Relaxed structures from a DFT study of atomic I adsorbed on Ru(0001) precovered with 7.9 Cl per nm²

They can include metastable forms and reference structures, such as a clean host or a free molecule. Learned potentials proposed many of the starting structures, and made any amorphous part.

A slab (Cl8IRu64), relaxed in rev-vdW-DF2 with the first 32 atoms held:
73
Lattice="10.8425 0 0 -5.4212 9.3898 0 0 0 22.5" pbc="T T F"
Ru 0 1.565 6
Ru 2.711 1.565 6
Ru 5.421 1.565 6
Ru 8.132 1.565 6
Ru -1.355 3.912 6
Ru 1.355 3.912 6
Ru 4.066 3.912 6
Ru 6.777 3.912 6
Ru -2.711 6.26 6
Ru 0 6.26 6
Ru 2.711 6.26 6
Ru 5.421 6.26 6
Ru -4.066 8.607 6
Ru -1.355 8.607 6
Ru 1.355 8.607 6
Ru 4.066 8.607 6
Ru 1.355 0.783 8.138
Ru 4.066 0.783 8.138
Ru 6.777 0.783 8.138
Ru 9.487 0.783 8.138
Ru 0 3.13 8.138
Ru 2.711 3.13 8.138
Ru 5.421 3.13 8.138
Ru 8.132 3.13 8.138
Ru -1.355 5.477 8.138
Ru 1.355 5.477 8.138
Ru 4.066 5.477 8.138
Ru 6.777 5.477 8.138
Ru -2.711 7.825 8.138
Ru 0 7.825 8.138
Ru 2.711 7.825 8.138
Ru 5.421 7.825 8.138
Ru 0.008 1.558 10.27
Ru 2.701 1.555 10.264
Ru 5.428 1.568 10.277
Ru 8.135 1.574 10.293
Ru -1.359 3.908 10.269
Ru 1.366 3.915 10.259
Ru 4.076 3.91 10.275
Ru 6.776 3.909 10.29
Ru -2.713 6.254 10.265
Ru 0.006 6.259 10.258
Ru 2.717 6.255 10.268
Ru 5.432 6.255 10.293
Ru -4.066 8.611 10.272
Ru -1.346 8.611 10.26
Ru 1.357 8.608 10.267
Ru 4.069 8.605 10.273
Ru 4.048 0.789 12.3
Ru 9.492 0.774 12.339
Ru -0.005 3.125 12.293
Ru 2.714 3.107 12.3
Ru -1.328 5.494 12.309
Ru 1.341 5.481 12.314
Ru -2.716 7.823 12.293
Ru 0.001 7.807 12.312
Ru 2.706 7.822 12.299
Ru 6.758 0.744 12.361
Ru 1.354 0.782 12.376
Ru 5.382 3.106 12.364
Ru 8.171 3.133 12.383
Ru 4.027 5.475 12.36
Ru 6.801 5.502 12.369
Ru 5.423 7.826 12.361
Cl 3.945 2.278 14.211
Cl 6.768 3.905 14.25
Cl 3.952 8.543 14.234
Cl -1.178 2.559 14.3
Cl -3.82 7.103 14.291
I -0.03 6.246 14.572
Cl 6.58 0.558 14.666
Cl 1.365 0.795 14.69
Cl 3.762 5.419 14.663

A slab (Cl8IRu64), relaxed in rev-vdW-DF2 with the first 32 atoms held:
73
Lattice="10.8425 0 0 -5.4212 9.3898 0 0 0 22.5" pbc="T T F"
Ru 0 1.565 6
Ru 2.711 1.565 6
Ru 5.421 1.565 6
Ru 8.132 1.565 6
Ru -1.355 3.912 6
Ru 1.355 3.912 6
Ru 4.066 3.912 6
Ru 6.777 3.912 6
Ru -2.711 6.26 6
Ru 0 6.26 6
Ru 2.711 6.26 6
Ru 5.421 6.26 6
Ru -4.066 8.607 6
Ru -1.355 8.607 6
Ru 1.355 8.607 6
Ru 4.066 8.607 6
Ru 1.355 0.783 8.138
Ru 4.066 0.783 8.138
Ru 6.777 0.783 8.138
Ru 9.487 0.783 8.138
Ru 0 3.13 8.138
Ru 2.711 3.13 8.138
Ru 5.421 3.13 8.138
Ru 8.132 3.13 8.138
Ru -1.355 5.477 8.138
Ru 1.355 5.477 8.138
Ru 4.066 5.477 8.138
Ru 6.777 5.477 8.138
Ru -2.711 7.825 8.138
Ru 0 7.825 8.138
Ru 2.711 7.825 8.138
Ru 5.421 7.825 8.138
Ru 0.005 1.569 10.295
Ru 2.715 1.569 10.296
Ru 5.412 1.565 10.279
Ru 8.15 1.563 10.276
Ru -1.346 3.911 10.26
Ru 1.358 3.89 10.288
Ru 4.067 3.911 10.26
Ru 6.779 3.906 10.282
Ru -2.708 6.257 10.264
Ru 0 6.263 10.263
Ru 2.72 6.263 10.261
Ru 5.428 6.256 10.266
Ru -4.063 8.601 10.253
Ru -1.355 8.613 10.271
Ru 1.359 8.605 10.26
Ru 4.072 8.614 10.269
Ru 6.78 0.795 12.297
Ru 8.146 3.118 12.332
Ru -1.353 5.481 12.299
Ru 1.36 5.51 12.3
Ru 4.07 5.486 12.299
Ru -2.716 7.817 12.306
Ru 0.005 7.819 12.311
Ru 2.712 7.816 12.307
Ru 5.424 7.816 12.306
Ru 1.358 0.747 12.36
Ru 4.083 0.744 12.372
Ru 9.475 0.746 12.373
Ru 5.413 3.122 12.352
Ru -0.026 3.159 12.396
Ru 2.736 3.155 12.383
Ru 6.784 5.483 12.365
Cl 6.789 2.245 14.227
Cl -4.061 8.457 14.212
Cl 1.356 2.322 14.265
Cl -1.204 4.232 14.323
Cl 3.966 4.184 14.3
I 1.369 7.029 14.557
Cl 4.184 0.529 14.676
Cl 9.389 0.542 14.679
Cl 6.783 5.475 14.685

A slab (Cl8IRu64), relaxed in rev-vdW-DF2 with the first 32 atoms held:
73
Lattice="10.8425 0 0 -5.4212 9.3898 0 0 0 22.5" pbc="T T F"
Ru 0 1.565 6
Ru 2.711 1.565 6
Ru 5.421 1.565 6
Ru 8.132 1.565 6
Ru -1.355 3.912 6
Ru 1.355 3.912 6
Ru 4.066 3.912 6
Ru 6.777 3.912 6
Ru -2.711 6.26 6
Ru 0 6.26 6
Ru 2.711 6.26 6
Ru 5.421 6.26 6
Ru -4.066 8.607 6
Ru -1.355 8.607 6
Ru 1.355 8.607 6
Ru 4.066 8.607 6
Ru 1.355 0.783 8.138
Ru 4.066 0.783 8.138
Ru 6.777 0.783 8.138
Ru 9.487 0.783 8.138
Ru 0 3.13 8.138
Ru 2.711 3.13 8.138
Ru 5.421 3.13 8.138
Ru 8.132 3.13 8.138
Ru -1.355 5.477 8.138
Ru 1.355 5.477 8.138
Ru 4.066 5.477 8.138
Ru 6.777 5.477 8.138
Ru -2.711 7.825 8.138
Ru 0 7.825 8.138
Ru 2.711 7.825 8.138
Ru 5.421 7.825 8.138
Ru -0.002 1.557 10.262
Ru 2.715 1.563 10.269
Ru 5.422 1.571 10.277
Ru 8.146 1.563 10.273
Ru -1.353 3.925 10.271
Ru 1.37 3.926 10.284
Ru 4.073 3.903 10.272
Ru 6.767 3.905 10.268
Ru -2.703 6.26 10.274
Ru -0.001 6.259 10.286
Ru 2.705 6.257 10.268
Ru 5.427 6.264 10.259
Ru -4.061 8.603 10.267
Ru -1.346 8.603 10.294
Ru 1.353 8.605 10.267
Ru 4.068 8.61 10.267
Ru 1.355 0.777 12.294
Ru 6.77 0.777 12.301
Ru -0.021 3.094 12.303
Ru 8.11 3.144 12.3
Ru 4.061 5.469 12.292
Ru 6.775 5.466 12.299
Ru 2.734 7.842 12.312
Ru 5.404 7.829 12.316
Ru 4.067 0.789 12.357
Ru 9.513 0.79 12.358
Ru 2.709 3.117 12.35
Ru 5.419 3.128 12.377
Ru -1.393 5.463 12.368
Ru 1.378 5.48 12.371
Ru -2.747 7.826 12.363
Ru 0.026 7.841 12.365
Cl 7.979 4.696 14.226
Cl 5.67 0.045 14.293
Cl 2.539 1.508 14.258
Cl 2.85 4.792 14.278
Cl -0.003 6.203 14.278
Cl -0.759 2.272 14.407
I 4.023 8.148 14.647
Cl 5.442 3.132 14.69
Cl -2.952 7.804 14.671

A slab (Cl8IRu64), relaxed in rev-vdW-DF2 with the first 32 atoms held:
73
Lattice="10.8425 0 0 -5.4212 9.3898 0 0 0 22.5" pbc="T T F"
Ru 0 1.565 6
Ru 2.711 1.565 6
Ru 5.421 1.565 6
Ru 8.132 1.565 6
Ru -1.355 3.912 6
Ru 1.355 3.912 6
Ru 4.066 3.912 6
Ru 6.777 3.912 6
Ru -2.711 6.26 6
Ru 0 6.26 6
Ru 2.711 6.26 6
Ru 5.421 6.26 6
Ru -4.066 8.607 6
Ru -1.355 8.607 6
Ru 1.355 8.607 6
Ru 4.066 8.607 6
Ru 1.355 0.783 8.138
Ru 4.066 0.783 8.138
Ru 6.777 0.783 8.138
Ru 9.487 0.783 8.138
Ru 0 3.13 8.138
Ru 2.711 3.13 8.138
Ru 5.421 3.13 8.138
Ru 8.132 3.13 8.138
Ru -1.355 5.477 8.138
Ru 1.355 5.477 8.138
Ru 4.066 5.477 8.138
Ru 6.777 5.477 8.138
Ru -2.711 7.825 8.138
Ru 0 7.825 8.138
Ru 2.711 7.825 8.138
Ru 5.421 7.825 8.138
Ru -0.01 1.559 10.251
Ru 2.717 1.553 10.272
Ru 5.422 1.555 10.265
Ru 8.148 1.558 10.257
Ru -1.353 3.904 10.257
Ru 1.35 3.915 10.272
Ru 4.067 3.91 10.258
Ru 6.787 3.918 10.269
Ru -2.722 6.253 10.289
Ru 0.017 6.251 10.284
Ru 2.704 6.266 10.265
Ru 5.433 6.266 10.267
Ru -4.066 8.605 10.253
Ru -1.354 8.623 10.291
Ru 1.364 8.611 10.255
Ru 4.071 8.62 10.257
Ru 1.351 0.78 12.285
Ru 6.763 0.786 12.291
Ru 0.006 3.141 12.301
Ru 2.736 3.139 12.314
Ru 5.398 3.144 12.307
Ru 8.122 3.145 12.298
Ru 4.063 5.449 12.294
Ru -1.354 5.483 12.305
Ru -2.705 7.827 12.322
Ru -0.003 7.822 12.307
Ru 2.704 7.812 12.299
Ru 5.431 7.815 12.301
Ru 9.483 0.784 12.352
Ru 1.372 5.468 12.437
Ru 4.071 0.8 12.478
Ru 6.761 5.469 12.454
Cl 4.083 3.967 14.282
Cl -1.35 7.035 14.266
Cl 5.765 0.777 14.411
Cl 0.441 4.104 14.407
Cl 7.622 4.053 14.41
Cl 2.16 6.943 14.41
Cl 5.94 6.912 14.414
I 2.3 0.82 14.72
Cl 9.395 0.791 14.653
